Relaxed point defects in Ni3Sc (P-4m2)

Each is one defect in a periodic cell, named by the atoms that it adds and removes. Nearby atoms may have rearranged, and its site needn't be the most stable one. Unless it was free, the lattice is the bulk crystal's, which may come from another functional.

One Ni vacancy (Ni35Sc12, net moment 7 μB), relaxed in r2SCAN:
47
Lattice="-9.4999 0 0 0 -9.4999 0 4.7499 4.7499 6.7887" pbc="T T T"
Ni -4.75 -4.75 0
Ni -4.75 0 0.062
Ni -8.312 -7.082 0.897
Ni -5.93 -7.144 0.859
Ni -3.57 -7.144 0.859
Ni -1.188 -7.082 0.897
Ni -8.312 -2.418 0.897
Ni -5.93 -2.356 0.859
Ni -3.57 -2.356 0.859
Ni -1.188 -2.418 0.897
Sc -7.226 0 1.437
Sc -2.274 0 1.437
Sc -7.116 -4.75 1.499
Sc -2.384 -4.75 1.499
Ni -4.75 -5.932 2.525
Ni 0 -5.924 2.543
Ni -4.75 -3.568 2.525
Ni 0 -3.576 2.543
Ni -4.75 -1.164 2.525
Ni -4.75 1.164 2.525
Ni 0 -1.211 2.6
Ni 0 1.211 2.6
Sc -7.094 -2.344 3.394
Sc -2.406 -2.344 3.394
Sc -7.094 2.344 3.394
Sc -2.406 2.344 3.394
Ni -5.96 -4.75 4.189
Ni -3.539 -4.75 4.189
Ni -1.174 -4.75 4.246
Ni 1.174 -4.75 4.246
Ni -5.914 0 4.264
Ni -3.586 0 4.264
Ni -1.182 0 4.264
Ni 1.182 0 4.264
Sc 0 -2.366 5.289
Sc 0 2.366 5.289
Sc -4.75 -2.476 5.351
Sc -4.75 2.476 5.351
Ni -2.332 -3.562 5.892
Ni 2.332 -3.562 5.892
Ni -2.394 -1.18 5.929
Ni 2.394 -1.18 5.929
Ni -2.394 1.18 5.929
Ni 2.394 1.18 5.929
Ni -2.332 3.562 5.892
Ni 2.332 3.562 5.892
Ni -4.75 0 6.726
